Relaxed surfaces of CsSb2Zr14Sc2Ga4Si10 (Cmmm)

Miller indices refer to the conventional cell with roughly a = 3.8 Å, b = 89.9 Å, c = 3.8 Å. A slab's termination, or an adsorbate's site, needn't be the most stable one. Unless it was free, the lattice is the bulk crystal's, which may come from another functional.

A (010) slab (2 Cs, 8 Ga, 4 Sb, 4 Sc, 20 Si and 28 Zr atoms), relaxed in r2SCAN:
66
Lattice="5.396 0 0 0.0673 5.3955 0 0 0 61.3548" pbc="T T F"
Cs 5.389 0.007 8.383
Sb 2.693 0.006 11.098
Sb 5.424 2.703 11.098
Zr 2.726 2.703 12.105
Zr 5.391 0.005 12.154
Sc 2.694 0.003 14.174
Sc 5.426 2.701 14.174
Ga 5.393 0.003 14.885
Ga 2.729 2.701 14.868
Si 4.059 1.354 16.475
Si 1.399 4.047 16.475
Zr 1.363 1.351 17.153
Zr 4.095 4.05 17.153
Zr 4.062 1.351 19.247
Zr 1.397 4.049 19.247
Si 1.364 1.351 19.893
Si 4.095 4.049 19.893
Si 2.696 0.002 21.457
Si 5.428 2.7 21.457
Zr 5.394 0.002 22.104
Zr 2.73 2.7 22.104
Zr 2.697 0.001 24.195
Zr 5.428 2.699 24.195
Si 5.395 0.001 24.88
Si 2.731 2.699 24.88
Ga 4.063 1.35 26.475
Ga 1.399 4.048 26.475
Zr 1.365 1.35 27.127
Zr 4.097 4.047 27.127
Zr 4.064 1.349 29.263
Zr 1.399 4.047 29.263
Si 1.366 1.349 29.886
Si 4.097 4.047 29.886
Si 2.698 0 31.469
Si 0.034 2.698 31.469
Zr 0 0 32.091
Zr 2.732 2.698 32.091
Zr 0.035 2.697 34.228
Zr 2.766 5.395 34.228
Ga 2.733 2.697 34.88
Ga 0.068 5.395 34.88
Si 4.065 1.348 36.475
Si 1.401 4.046 36.475
Zr 1.367 1.348 37.16
Zr 4.099 4.045 37.16
Zr 4.066 1.347 39.25
Zr 1.401 4.045 39.25
Si 1.368 1.347 39.898
Si 4.099 4.045 39.898
Si 0.036 2.696 41.461
Si 2.767 5.394 41.461
Zr 2.734 2.696 42.107
Zr 0.069 5.394 42.107
Zr 0.036 2.695 44.202
Zr 2.768 5.393 44.202
Si 2.732 2.697 44.88
Si 0.072 5.391 44.88
Ga 4.067 1.346 46.469
Ga 1.402 4.044 46.487
Sc 1.369 1.345 47.18
Sc 4.101 4.043 47.18
Zr 4.069 1.344 49.201
Zr 1.405 4.041 49.25
Sb 1.371 1.343 50.257
Sb 4.103 4.041 50.257
Cs 4.071 1.342 52.972

A (010) slab with Cs beyond the crystal's formula (2 Cs, 4 Ga, 2 Sb, 2 Sc, 10 Si and 14 Zr atoms), relaxed in r2SCAN:
34
Lattice="3.7916 0 0 0 3.8392 0 0 0 61.3548" pbc="T T F"
Cs 0 0 8.336
Sb 1.896 1.92 11.056
Zr 0 0 12.152
Sc 1.896 1.92 14.155
Ga 0 0 14.89
Si 1.896 0 16.483
Zr 0 1.92 17.163
Zr 1.896 0 19.258
Si 0 1.92 19.901
Si 1.896 1.92 21.465
Zr 0 0 22.108
Zr 1.896 1.92 24.204
Si 0 0 24.882
Ga 1.896 0 26.478
Zr 0 1.92 27.125
Zr 1.896 0 29.269
Si 0 1.92 29.884
Si 1.896 1.92 31.47
Zr 0 0 32.086
Zr 1.896 1.92 34.23
Ga 0 0 34.877
Si 1.896 0 36.473
Zr 0 1.92 37.151
Zr 1.896 0 39.246
Si 0 1.92 39.889
Si 1.896 1.92 41.454
Zr 0 0 42.097
Zr 1.896 1.92 44.192
Si 0 0 44.872
Ga 1.896 0 46.465
Sc 0 1.92 47.2
Zr 1.896 0 49.202
Sb 0 1.92 50.299
Cs 1.896 0 53.019

A (010) slab with Ga2Sc2Si12Zr12 beyond the crystal's formula (1 Cs, 6 Ga, 2 Sb, 4 Sc, 22 Si and 26 Zr atoms), relaxed in r2SCAN:
61
Lattice="3.7916 0 0 0 3.8392 0 0 0 94.3616" pbc="T T F"
Sc 0 1.92 8.474
Si 1.896 0 8.922
Si 0 0 10.558
Zr 1.896 1.92 11.156
Zr 0 0 13.286
Si 1.896 1.92 13.924
Si 0 1.92 15.485
Zr 1.896 0 16.129
Zr 0 1.92 18.223
Si 1.896 0 18.903
Ga 0 0 20.499
Zr 1.896 1.92 21.143
Zr 0 0 23.288
Si 1.896 1.92 23.903
Si 0 1.92 25.488
Zr 1.896 0 26.104
Zr 0 1.92 28.248
Ga 1.896 0 28.894
Si 0 0 30.49
Zr 1.896 1.92 31.168
Zr 0 0 33.264
Si 1.896 1.92 33.906
Si 0 1.92 35.471
Zr 1.896 0 36.113
Zr 0 1.92 38.209
Si 1.896 0 38.886
Ga 0 0 40.485
Sc 1.896 1.92 41.197
Zr 0 0 43.225
Sb 1.896 1.92 44.279
Cs 0 0 47.181
Sb 1.896 1.92 50.083
Zr 0 0 51.137
Sc 1.896 1.92 53.165
Ga 0 0 53.877
Si 1.896 0 55.475
Zr 0 1.92 56.152
Zr 1.896 0 58.249
Si 0 1.92 58.891
Si 1.896 1.92 60.455
Zr 0 0 61.097
Zr 1.896 1.92 63.194
Si 0 0 63.871
Ga 1.896 0 65.467
Zr 0 1.92 66.114
Zr 1.896 0 68.258
Si 0 1.92 68.873
Si 1.896 1.92 70.459
Zr 0 0 71.074
Zr 1.896 1.92 73.219
Ga 0 0 73.862
Si 1.896 0 75.459
Zr 0 1.92 76.138
Zr 1.896 0 78.232
Si 0 1.92 78.876
Si 1.896 1.92 80.437
Zr 0 0 81.076
Zr 1.896 1.92 83.205
Si 0 0 83.804
Si 1.896 0 85.44
Sc 0 1.92 85.887
